Relaxed structures from a DFT study of the fcc Ir(111) / D022 Al3Ti(112) junction

They can include metastable forms and reference structures, such as a clean host or a free molecule. Learned potentials proposed many of the starting structures, and made any amorphous part.

One of the parted halves (45 Al and 15 Ti atoms, net moment 0.6 μB), relaxed in r2SCAN with the first 24 atoms held:
60
Lattice="7.3012 0 0 2.7706 11.3293 0 0 0 34" pbc="T T F"
Al 0.387 0.114 24.432
Ti 3.049 1.055 24.435
Al 5.71 1.997 24.437
Al 1.077 2.944 24.435
Al 3.744 3.89 24.432
Ti 6.406 4.832 24.435
Al 1.766 5.774 24.437
Al 4.434 6.72 24.435
Al 7.101 7.667 24.432
Ti 2.462 8.608 24.435
Al 5.124 9.55 24.437
Al 7.791 10.497 24.435
Al 4.773 0.906 26.718
Ti 7.435 1.847 26.72
Al 2.796 2.789 26.723
Al 5.463 3.735 26.72
Al 8.131 4.682 26.718
Ti 3.491 5.624 26.72
Al 6.153 6.565 26.723
Al 8.821 7.512 26.72
Al 4.187 8.458 26.718
Ti 6.849 9.4 26.72
Al 9.511 10.342 26.723
Al 4.877 11.288 26.72
Al 2.61 0.699 17.492
Al 5.97 4.48 17.491
Al 2.025 8.255 17.492
Al 5.23 1.502 17.584
Ti 7.834 2.462 17.65
Al 3.212 3.469 17.59
Al 8.591 5.279 17.58
Al 6.57 7.249 17.587
Al 4.647 9.058 17.578
Al 9.925 11.025 17.588
Ti 3.889 6.24 17.65
Ti 7.247 10.017 17.65
Ti 4.944 3.261 19.826
Al 5.625 6.095 19.849
Ti 8.301 7.037 19.827
Al 8.982 9.87 19.849
Ti 4.356 10.814 19.828
Al 4.243 0.413 19.859
Al 6.895 1.351 19.893
Al 2.267 2.317 19.85
Al 7.601 4.191 19.858
Al 2.951 5.127 19.893
Al 3.657 7.968 19.857
Al 6.308 8.903 19.891
Al 1.323 1.212 22.149
Al 3.992 2.152 22.136
Al 6.662 3.099 22.148
Al 4.68 4.989 22.148
Al 7.349 5.928 22.136
Al 2.718 6.875 22.148
Al 8.037 8.765 22.148
Al 3.404 9.704 22.136
Al 6.075 10.65 22.149
Ti 5.963 0.262 22.156
Ti 2.019 4.038 22.156
Ti 5.376 7.815 22.155
